Relaxed crystal structures

La7Ti8Sb8AsO48 (P3), relaxed in HSE06:
{"group": "P3", "cell": {"a": 10.418, "c": 10.375}, "sites": [["As", "1a", 0, 0, 0.0694], ["La", "1a", 0, 0, 0.5108], ["La", "3d", 0.5088, 0.0019, -0.0048], ["La", "3d", 0.503, -0.0012, 0.5088], ["Ti", "3d", 0.1719, 0.3382, 0.2605], ["Ti", "3d", 0.1672, 0.3305, 0.7614], ["Ti", "1c", "2/3", "1/3", 0.2481], ["Ti", "1c", "2/3", "1/3", 0.7455], ["Sb", "3d", 0.3334, 0.1716, 0.252], ["Sb", "3d", 0.3327, 0.1669, 0.7521], ["Sb", "1b", "1/3", "2/3", 0.243], ["Sb", "1b", "1/3", "2/3", 0.744], ["O", "3d", -0.0026, 0.1543, 0.1573], ["O", "3d", 0.4944, 0.1877, 0.1419], ["O", "3d", 0.0055, 0.689, 0.1495], ["O", "3d", 0.5048, 0.6885, 0.1452], ["O", "3d", 0.0012, 0.183, 0.652], ["O", "3d", 0.4987, 0.1877, 0.6423], ["O", "3d", 0.0004, 0.6874, 0.6444], ["O", "3d", 0.5029, 0.6895, 0.643], ["O", "3d", 0.1939, 0.1965, 0.3643], ["O", "3d", 0.6818, 0.1866, 0.3523], ["O", "3d", 0.1887, 0.6865, 0.355], ["O", "3d", 0.6889, 0.688, 0.3491], ["O", "3d", 0.2024, 0.2049, 0.8614], ["O", "3d", 0.685, 0.1899, 0.8523], ["O", "3d", 0.1882, 0.6852, 0.8544], ["O", "3d", 0.6813, 0.6806, 0.8551]]}

La7BiTi8Sb8O48 (P312), relaxed in HSE06:
{"group": "P312", "cell": {"a": 10.421, "c": 10.319}, "sites": [["La", "1a", 0, 0, 0], ["La", "3j", 0.4992, 0.5008, 0], ["La", "3k", 0.5003, 0.4997, 0.5], ["Bi", "1b", 0, 0, 0.5], ["Ti", "2h", "1/3", "2/3", 0.2504], ["Ti", "6l", 0.3333, 0.166, 0.7489], ["Sb", "2i", "2/3", "1/3", 0.2494], ["Sb", "6l", 0.1662, 0.3325, 0.7482], ["O", "6l", 0.1855, 0.0013, 0.3579], ["O", "6l", 0.1874, 0.0009, 0.8545], ["O", "6l", 0.1876, 0.5008, 0.356], ["O", "6l", 0.1881, 0.5006, 0.8545], ["O", "6l", 0.3133, 0.0013, 0.147], ["O", "6l", 0.315, 0.0012, 0.6448], ["O", "6l", 0.4987, 0.186, 0.8552], ["O", "6l", 0.499, 0.1872, 0.3553]]}

SrLa7Ti8Sb8O48 (P1), relaxed in HSE06:
{"group": "P1", "cell": {"a": 10.436, "b": 9.036, "c": 10.4, "alpha": 90.08, "beta": 90.12, "gamma": 89.86}, "sites": [["Sr", "1a", 0.0058, 0.018, 0.9919], ["La", "1a", 0.501, 0.0066, -0.001], ["La", "1a", 0.2535, 0.5072, 0.5025], ["La", "1a", 0.7489, 0.502, 0.5032], ["La", "1a", 0.2472, 0.5028, -0.0017], ["La", "1a", 0.75, 0.4961, -0.0015], ["La", "1a", 0.0043, 1.0041, 0.5037], ["La", "1a", 0.493, 1.0065, 0.5051], ["Ti", "1a", 0.9978, 0.3324, 0.2494], ["Ti", "1a", 0.4991, 0.3344, 0.2517], ["Ti", "1a", 0.0011, 0.3385, 0.7475], ["Ti", "1a", 0.5015, 0.3402, 0.7522], ["Ti", "1a", 0.2488, 0.8378, 0.7542], ["Ti", "1a", 0.7508, 0.8395, 0.7537], ["Ti", "1a", 0.2502, 0.8395, 0.2448], ["Ti", "1a", 0.738, 0.8356, 0.2623], ["Sb", "1a", 0.2496, 0.1699, 0.2503], ["Sb", "1a", 0.7492, 0.1699, 0.2498], ["Sb", "1a", 0.75, 0.1701, 0.7481], ["Sb", "1a", 0.2514, 0.174, 0.7484], ["Sb", "1a", 0.501, 0.673, 0.7497], ["Sb", "1a", 1.0002, 0.6724, 0.7499], ["Sb", "1a", 0.0039, 0.664, 0.2581], ["Sb", "1a", 0.4972, 0.6664, 0.2486], ["O", "1a", 0.407, 0.191, 0.1464], ["O", "1a", 0.9028, 0.1996, 0.1444], ["O", "1a", 0.5939, 0.1949, 0.855], ["O", "1a", 0.0975, 0.2035, 0.8518], ["O", "1a", 0.6582, 0.6917, 0.6465], ["O", "1a", 0.1566, 0.6936, 0.6433], ["O", "1a", 0.8433, 0.6932, 0.3548], ["O", "1a", 0.3425, 0.6916, 0.3535], ["O", "1a", 0.4073, 0.8164, 0.1446], ["O", "1a", 0.9086, 0.8226, 0.1465], ["O", "1a", 0.5935, 0.8194, 0.8555], ["O", "1a", 0.0981, 0.8149, 0.8539], ["O", "1a", 0.656, 0.3184, 0.645], ["O", "1a", 0.1568, 0.3192, 0.6408], ["O", "1a", 0.8426, 0.3161, 0.3565], ["O", "1a", 0.3438, 0.3157, 0.3559], ["O", "1a", 0.1929, 1.0015, 0.1447], ["O", "1a", 0.6817, 0.9995, 0.1517], ["O", "1a", 0.8078, 1.0034, 0.8538], ["O", "1a", 0.315, 1.0061, 0.8534], ["O", "1a", 0.4393, 0.5043, 0.6457], ["O", "1a", 0.9363, 0.5055, 0.6446], ["O", "1a", 0.0626, 0.498, 0.3602], ["O", "1a", 0.562, 0.502, 0.3548], ["O", "1a", 0.1571, 0.6867, 0.1492], ["O", "1a", 0.659, 0.6896, 0.149], ["O", "1a", 0.8432, 0.6915, 0.8567], ["O", "1a", 0.3436, 0.6913, 0.8547], ["O", "1a", 0.4083, 0.195, 0.6451], ["O", "1a", 0.9079, 0.1908, 0.6445], ["O", "1a", 0.0901, 0.1876, 0.3517], ["O", "1a", 0.5933, 0.1895, 0.3561], ["O", "1a", 0.1547, 0.3181, 0.1468], ["O", "1a", 0.6529, 0.315, 0.1453], ["O", "1a", 0.8447, 0.3181, 0.8519], ["O", "1a", 0.3464, 0.3203, 0.854], ["O", "1a", 0.4053, 0.8172, 0.6452], ["O", "1a", 0.9058, 0.8203, 0.6473], ["O", "1a", 0.0917, 0.8204, 0.3524], ["O", "1a", 0.5909, 0.8151, 0.3592], ["O", "1a", 0.4358, 0.4998, 0.1444], ["O", "1a", 0.9349, 0.5083, 0.1476], ["O", "1a", 0.5647, 0.5051, 0.8551], ["O", "1a", 0.063, 0.5043, 0.8533], ["O", "1a", 0.685, 0.0036, 0.6434], ["O", "1a", 0.1888, 0.0051, 0.6455], ["O", "1a", 0.8207, -0.0007, 0.3486], ["O", "1a", 0.3113, 0.0023, 0.3564]]}

La5YTi6Sb6O36 (C2), relaxed in HSE06:
{"group": "I2", "cell": {"a": 15.602, "b": 9.014, "c": 10.253, "beta": 89.95}, "sites": [["Y", "2a", 0, 0.0034, 0], ["La", "4c", 0.3377, 0.0026, 0.0004], ["La", "2b", 0.5, 0.504, 0], ["La", "4c", 0.1715, 0.5046, 0], ["Ti", "4c", 0.9997, 0.3375, 0.2438], ["Ti", "4c", 0.3336, 0.3362, 0.2541], ["Ti", "4c", 0.6673, 0.3372, 0.254], ["Sb", "4c", 0.1652, 0.1696, 0.2453], ["Sb", "4c", 0.5005, 0.1724, 0.2553], ["Sb", "4c", 0.8342, 0.1685, 0.2454], ["O", "4c", 0.272, 0.1898, 0.1442], ["O", "4c", 0.6051, 0.1921, 0.1495], ["O", "4c", 0.9401, 0.1833, 0.1387], ["O", "4c", 0.2713, 0.8158, 0.1453], ["O", "4c", 0.6031, 0.8157, 0.1498], ["O", "4c", 0.939, 0.8247, 0.1395], ["O", "4c", 0.1198, 0.0024, 0.1395], ["O", "4c", 0.4601, 1.003, 0.1483], ["O", "4c", 0.7886, 1.0019, 0.1428], ["O", "4c", 0.1055, 0.6899, 0.1418], ["O", "4c", 0.4386, 0.6932, 0.1468], ["O", "4c", 0.7699, 0.6925, 0.1446], ["O", "4c", 0.1043, 0.3197, 0.1415], ["O", "4c", 0.4372, 0.3155, 0.146], ["O", "4c", 0.7703, 0.3164, 0.1435], ["O", "4c", 0.2938, 0.502, 0.1487], ["O", "4c", 0.6258, 0.5022, 0.1456], ["O", "4c", 0.9565, 0.5037, 0.1406]]}

La7ScTi8Sb8O48 (P312), relaxed in HSE06:
{"group": "P312", "cell": {"a": 10.403, "c": 10.196}, "sites": [["La", "1a", 0, 0, 0], ["La", "3j", 0.4973, 0.5027, 0], ["La", "3k", 0.5012, 0.4988, 0.5], ["Sc", "1b", 0, 0, 0.5], ["Ti", "2h", "1/3", "2/3", 0.2515], ["Ti", "6l", 0.3318, 0.1645, 0.7454], ["Sb", "2i", "2/3", "1/3", 0.248], ["Sb", "6l", 0.1641, 0.3293, 0.257], ["O", "6l", 0.1736, 0.0014, 0.364], ["O", "6l", 0.1867, 0.4992, 0.3596], ["O", "6l", 0.1885, 0.0005, 0.8546], ["O", "6l", 0.1894, 0.4993, 0.8526], ["O", "6l", 0.313, 0.0023, 0.1515], ["O", "6l", 0.3154, 0.0015, 0.6413], ["O", "6l", 0.4978, 0.1832, 0.8548], ["O", "6l", 0.4983, 0.1893, 0.3571]]}

La7Ti8Sb8AsO48 (P1), relaxed in HSE06:
{"group": "P1", "cell": {"a": 10.507, "b": 8.983, "c": 10.204, "alpha": 90.93, "beta": 91.14, "gamma": 90.55}, "sites": [["As", "1a", 0.0271, 0.957, 0.0245], ["La", "1a", 0.5088, 0.038, -0.001], ["La", "1a", 0.2385, 0.5266, 0.5056], ["La", "1a", 0.7582, 0.5276, 0.5046], ["La", "1a", 0.2489, 0.4707, -0.0033], ["La", "1a", 0.7457, 0.469, 0.0023], ["La", "1a", -0.0004, 0.9826, 0.5035], ["La", "1a", 0.4989, 0.983, 0.5023], ["Ti", "1a", 0.984, 0.3323, 0.2479], ["Ti", "1a", 0.4847, 0.3329, 0.262], ["Ti", "1a", 0.0108, 0.3375, 0.7526], ["Ti", "1a", 0.5107, 0.34, 0.7358], ["Ti", "1a", 0.2506, 0.8407, 0.7678], ["Ti", "1a", 0.7419, 0.8429, 0.7657], ["Ti", "1a", 0.2658, 0.8254, 0.2473], ["Ti", "1a", 0.7542, 0.8385, 0.2466], ["Sb", "1a", 0.2325, 0.1684, 0.2498], ["Sb", "1a", 0.7374, 0.1726, 0.2562], ["Sb", "1a", 0.759, 0.1725, 0.7418], ["Sb", "1a", 0.2581, 0.1764, 0.745], ["Sb", "1a", 0.4941, 0.6723, 0.755], ["Sb", "1a", 0.9881, 0.6749, 0.7672], ["Sb", "1a", 0.0149, 0.6665, 0.2473], ["Sb", "1a", 0.5108, 0.6657, 0.2435], ["O", "1a", 0.3826, 0.1953, 0.1415], ["O", "1a", 0.879, 0.2169, 0.1405], ["O", "1a", 0.6087, 0.2097, 0.8524], ["O", "1a", 0.1175, 0.2259, 0.8606], ["O", "1a", 0.6413, 0.7032, 0.6423], ["O", "1a", 0.1412, 0.7102, 0.6645], ["O", "1a", 0.8627, 0.7124, 0.3494], ["O", "1a", 0.3634, 0.7001, 0.3607], ["O", "1a", 0.4185, 0.8218, 0.1467], ["O", "1a", 0.9421, 0.8288, 0.1322], ["O", "1a", 0.5829, 0.8295, 0.8589], ["O", "1a", 0.0861, 0.8271, 0.8933], ["O", "1a", 0.6659, 0.3248, 0.6369], ["O", "1a", 0.1666, 0.3269, 0.6392], ["O", "1a", 0.8288, 0.3279, 0.3604], ["O", "1a", 0.3289, 0.3223, 0.3566], ["O", "1a", 0.1718, 0.9808, 0.133], ["O", "1a", 0.6858, 0.9955, 0.1463], ["O", "1a", 0.8018, 1.0053, 0.8565], ["O", "1a", 0.3174, 1.0092, 0.8593], ["O", "1a", 0.4327, 0.5028, 0.6427], ["O", "1a", 0.9424, 0.5064, 0.6474], ["O", "1a", 0.0572, 0.4981, 0.36], ["O", "1a", 0.5677, 0.4978, 0.3534], ["O", "1a", 0.1745, 0.6711, 0.1499], ["O", "1a", 0.6697, 0.6803, 0.1442], ["O", "1a", 0.8289, 0.685, 0.8626], ["O", "1a", 0.3371, 0.6855, 0.8599], ["O", "1a", 0.4153, 0.1827, 0.6402], ["O", "1a", 0.9201, 0.1819, 0.6467], ["O", "1a", 0.0751, 0.1747, 0.3482], ["O", "1a", 0.5778, 0.1798, 0.3567], ["O", "1a", 0.139, 0.3126, 0.1467], ["O", "1a", 0.628, 0.295, 0.1411], ["O", "1a", 0.8542, 0.3221, 0.8477], ["O", "1a", 0.3662, 0.3126, 0.8527], ["O", "1a", 0.3897, 0.8138, 0.6505], ["O", "1a", 0.8953, 0.8138, 0.6543], ["O", "1a", 0.1159, 0.8015, 0.3628], ["O", "1a", 0.6124, 0.8099, 0.3547], ["O", "1a", 0.4346, 0.4993, 0.1452], ["O", "1a", 0.9344, 0.5076, 0.1436], ["O", "1a", 0.5672, 0.5077, 0.8521], ["O", "1a", 0.062, 0.5122, 0.8644], ["O", "1a", 0.6847, 0.0058, 0.6391], ["O", "1a", 0.1825, 0.0045, 0.653], ["O", "1a", 0.8151, 0.0083, 0.3535], ["O", "1a", 0.307, 0.0046, 0.3468]]}

La5BiTi6Sb6O36 (C2), relaxed in HSE06:
{"group": "I2", "cell": {"a": 15.63, "b": 9.026, "c": 10.299, "beta": 89.99}, "sites": [["Bi", "2a", 0, 0.006, 0], ["La", "4c", 0.3353, 0.0047, 0.0001], ["La", "2b", 0.5, 0.5065, 0], ["La", "4c", 0.1688, 0.5071, -0.0002], ["Ti", "4c", 1.0003, 0.3399, 0.2469], ["Ti", "4c", 0.3335, 0.3384, 0.2519], ["Ti", "4c", 0.6673, 0.3395, 0.2519], ["Sb", "4c", 0.1661, 0.1724, 0.2474], ["Sb", "4c", 0.5002, 0.1736, 0.2526], ["Sb", "4c", 0.8338, 0.1716, 0.2473], ["O", "4c", 0.272, 0.193, 0.1444], ["O", "4c", 0.6051, 0.1939, 0.1476], ["O", "4c", 0.9389, 0.1911, 0.1407], ["O", "4c", 0.2708, 0.8181, 0.145], ["O", "4c", 0.6031, 0.8183, 0.1479], ["O", "4c", 0.9371, 0.8215, 0.1413], ["O", "4c", 0.1233, 0.0046, 0.1412], ["O", "4c", 0.4592, 1.0052, 0.1463], ["O", "4c", 0.7893, 1.0046, 0.1445], ["O", "4c", 0.1053, 0.692, 0.1441], ["O", "4c", 0.4384, 0.6941, 0.1465], ["O", "4c", 0.7702, 0.6944, 0.1447], ["O", "4c", 0.1045, 0.3218, 0.1439], ["O", "4c", 0.4375, 0.3193, 0.1461], ["O", "4c", 0.7703, 0.3191, 0.144], ["O", "4c", 0.2927, 0.5045, 0.1473], ["O", "4c", 0.6248, 0.5047, 0.1461], ["O", "4c", 0.9575, 0.5054, 0.1428]]}

La7Ti8Sb9O48 (P3), relaxed in HSE06:
{"group": "P3", "cell": {"a": 10.423, "c": 10.354}, "sites": [["Sb", "1a", 0, 0, 0.0694], ["La", "1a", 0, 0, 0.5364], ["La", "3d", 0.5061, 0.0009, 0.0254], ["La", "3d", 0.5023, -0.0002, 0.5349], ["Ti", "3d", 0.1702, 0.3366, 0.286], ["Ti", "3d", 0.1669, 0.3313, 0.7872], ["Ti", "1c", "2/3", "1/3", 0.2772], ["Ti", "1c", "2/3", "1/3", 0.7757], ["Sb", "3d", 0.3334, 0.1695, 0.2793], ["Sb", "3d", 0.3328, 0.1671, 0.7805], ["Sb", "1b", "1/3", "2/3", 0.2739], ["Sb", "1b", "1/3", "2/3", 0.774], ["O", "3d", -0.0014, 0.1678, 0.1791], ["O", "3d", 0.497, 0.1876, 0.1714], ["O", "3d", 0.004, 0.6886, 0.1764], ["O", "3d", 0.5036, 0.6883, 0.1737], ["O", "3d", 0.0009, 0.1838, 0.6792], ["O", "3d", 0.4991, 0.1879, 0.6718], ["O", "3d", 0.0009, 0.6878, 0.6733], ["O", "3d", 0.5026, 0.6888, 0.6724], ["O", "3d", 0.1906, 0.1925, 0.389], ["O", "3d", 0.6839, 0.187, 0.3817], ["O", "3d", 0.1878, 0.6868, 0.3835], ["O", "3d", 0.6879, 0.6879, 0.3798], ["O", "3d", 0.1985, 0.2011, 0.8897], ["O", "3d", 0.6851, 0.1891, 0.8819], ["O", "3d", 0.1882, 0.6862, 0.8834], ["O", "3d", 0.6831, 0.6826, 0.884]]}

La7Ti8Sb8O45(BO3) (P3), relaxed in r2SCAN:
{"group": "P3", "cell": {"a": 10.432, "c": 10.393}, "sites": [["B", "1a", 0, 0, 0.1651], ["La", "1a", 0, 0, 0.5155], ["La", "3d", 0.5164, 0.0107, -0.0049], ["La", "3d", 0.5025, -0.0085, 0.5106], ["Ti", "3d", 0.17, 0.3396, 0.2626], ["Ti", "3d", 0.1698, 0.3304, 0.7667], ["Ti", "1c", "2/3", "1/3", 0.25], ["Ti", "1c", "2/3", "1/3", 0.7381], ["Sb", "3d", 0.3317, 0.1756, 0.2537], ["Sb", "3d", 0.3327, 0.164, 0.7527], ["Sb", "1b", "1/3", "2/3", 0.2389], ["Sb", "1b", "1/3", "2/3", 0.7458], ["O", "3d", -0.0043, 0.1318, 0.1712], ["O", "3d", 0.4897, 0.1915, 0.1391], ["O", "3d", 0.0109, 0.6919, 0.1506], ["O", "3d", 0.5057, 0.6849, 0.145], ["O", "3d", 0.0036, 0.1829, 0.6544], ["O", "3d", 0.4977, 0.1842, 0.6398], ["O", "3d", -0.0021, 0.6867, 0.6456], ["O", "3d", 0.5041, 0.6947, 0.6427], ["O", "3d", 0.199, 0.2046, 0.3718], ["O", "3d", 0.6761, 0.183, 0.3509], ["O", "3d", 0.1934, 0.6896, 0.356], ["O", "3d", 0.6911, 0.6858, 0.348], ["O", "3d", 0.2064, 0.2059, 0.8648], ["O", "3d", 0.6886, 0.1948, 0.8513], ["O", "3d", 0.1851, 0.6804, 0.8561], ["O", "3d", 0.6778, 0.6794, 0.8565]]}

La7Ti8Sb8O45(TeO3) (P1), relaxed in HSE06:
{"group": "P1", "cell": {"a": 10.496, "b": 9.04, "c": 10.251, "alpha": 90.44, "beta": 90.38, "gamma": 90.1}, "sites": [["Te", "1a", 0.0213, 0.9713, 0.0165], ["La", "1a", 0.5065, 0.0159, 0.0022], ["La", "1a", 0.2425, 0.5064, 0.5051], ["La", "1a", 0.7565, 0.5165, 0.5019], ["La", "1a", 0.2544, 0.4914, -0.0009], ["La", "1a", 0.7454, 0.4894, 0.0047], ["La", "1a", -0.0038, 0.9967, 0.5008], ["La", "1a", 0.5063, 0.9978, 0.4993], ["Ti", "1a", 0.9921, 0.3356, 0.2455], ["Ti", "1a", 0.4947, 0.3352, 0.259], ["Ti", "1a", 0.0043, 0.3344, 0.7578], ["Ti", "1a", 0.5051, 0.3368, 0.7432], ["Ti", "1a", 0.2577, 0.8414, 0.7542], ["Ti", "1a", 0.7471, 0.8413, 0.7608], ["Ti", "1a", 0.2604, 0.8251, 0.2537], ["Ti", "1a", 0.7487, 0.8387, 0.248], ["Sb", "1a", 0.242, 0.173, 0.2494], ["Sb", "1a", 0.7468, 0.1723, 0.2543], ["Sb", "1a", 0.7542, 0.1712, 0.749], ["Sb", "1a", 0.2538, 0.1727, 0.7496], ["Sb", "1a", 0.4996, 0.6695, 0.7527], ["Sb", "1a", 0.9927, 0.6706, 0.7614], ["Sb", "1a", 0.0101, 0.668, 0.2498], ["Sb", "1a", 0.5057, 0.6665, 0.2482], ["O", "1a", 0.396, 0.1906, 0.1448], ["O", "1a", 0.8979, 0.2033, 0.1435], ["O", "1a", 0.5984, 0.198, 0.8541], ["O", "1a", 0.1033, 0.2035, 0.8593], ["O", "1a", 0.652, 0.6957, 0.6454], ["O", "1a", 0.15, 0.7023, 0.6645], ["O", "1a", 0.8551, 0.7003, 0.3483], ["O", "1a", 0.3482, 0.6908, 0.3586], ["O", "1a", 0.4089, 0.8173, 0.146], ["O", "1a", 0.9378, 0.8326, 0.1291], ["O", "1a", 0.5894, 0.8211, 0.8576], ["O", "1a", 0.0865, 0.8291, 0.8876], ["O", "1a", 0.661, 0.3199, 0.6423], ["O", "1a", 0.1599, 0.3204, 0.6448], ["O", "1a", 0.8377, 0.3297, 0.3545], ["O", "1a", 0.3366, 0.3179, 0.3587], ["O", "1a", 0.1714, 0.9924, 0.1291], ["O", "1a", 0.6835, 1.0056, 0.1472], ["O", "1a", 0.806, 1.0021, 0.8587], ["O", "1a", 0.3168, 1.0057, 0.8576], ["O", "1a", 0.435, 0.5035, 0.6446], ["O", "1a", 0.941, 0.5042, 0.6485], ["O", "1a", 0.0633, 0.5009, 0.3579], ["O", "1a", 0.5634, 0.4981, 0.3584], ["O", "1a", 0.1676, 0.6806, 0.1481], ["O", "1a", 0.6589, 0.6803, 0.1421], ["O", "1a", 0.8361, 0.6881, 0.8621], ["O", "1a", 0.3424, 0.6909, 0.8575], ["O", "1a", 0.4103, 0.188, 0.6428], ["O", "1a", 0.9134, 0.1873, 0.6492], ["O", "1a", 0.0852, 0.1849, 0.3501], ["O", "1a", 0.5873, 0.1877, 0.3584], ["O", "1a", 0.1506, 0.317, 0.1441], ["O", "1a", 0.6442, 0.3101, 0.1469], ["O", "1a", 0.8475, 0.3202, 0.8538], ["O", "1a", 0.3535, 0.3156, 0.8541], ["O", "1a", 0.401, 0.8175, 0.6472], ["O", "1a", 0.9032, 0.8161, 0.6538], ["O", "1a", 0.1032, 0.8131, 0.3575], ["O", "1a", 0.5951, 0.8125, 0.3579], ["O", "1a", 0.4342, 0.4989, 0.1486], ["O", "1a", 0.939, 0.5082, 0.1423], ["O", "1a", 0.5637, 0.5031, 0.8549], ["O", "1a", 0.0631, 0.508, 0.863], ["O", "1a", 0.6874, 0.0038, 0.644], ["O", "1a", 0.1857, 0.0025, 0.6504], ["O", "1a", 0.8199, 0.0165, 0.3597], ["O", "1a", 0.307, 0.0031, 0.3449]]}

La7Ti8Sb8O45(BO3) (P3), relaxed in HSE06:
{"group": "P3", "cell": {"a": 10.404, "c": 10.41}, "sites": [["B", "1a", 0, 0, 0.1653], ["La", "1a", 0, 0, 0.5162], ["La", "3d", 0.5116, 0.0036, -0.0052], ["La", "3d", 0.5047, -0.002, 0.5106], ["Ti", "3d", 0.173, 0.3396, 0.2637], ["Ti", "3d", 0.1677, 0.3303, 0.7643], ["Ti", "1c", "2/3", "1/3", 0.2479], ["Ti", "1c", "2/3", "1/3", 0.7439], ["Sb", "3d", 0.3318, 0.1733, 0.2528], ["Sb", "3d", 0.3328, 0.1664, 0.7529], ["Sb", "1b", "1/3", "2/3", 0.2417], ["Sb", "1b", "1/3", "2/3", 0.7436], ["O", "3d", -0.0034, 0.1324, 0.1712], ["O", "3d", 0.4903, 0.1878, 0.1404], ["O", "3d", 0.0083, 0.69, 0.1513], ["O", "3d", 0.5057, 0.6881, 0.1463], ["O", "3d", 0.0015, 0.1825, 0.6538], ["O", "3d", 0.4983, 0.1873, 0.642], ["O", "3d", -0.0001, 0.6868, 0.6455], ["O", "3d", 0.5032, 0.6898, 0.6432], ["O", "3d", 0.1993, 0.2028, 0.3703], ["O", "3d", 0.6797, 0.186, 0.3503], ["O", "3d", 0.19, 0.6863, 0.356], ["O", "3d", 0.6901, 0.6877, 0.3468], ["O", "3d", 0.2042, 0.2064, 0.8619], ["O", "3d", 0.685, 0.1908, 0.8518], ["O", "3d", 0.1879, 0.684, 0.8547], ["O", "3d", 0.6797, 0.679, 0.8555]]}
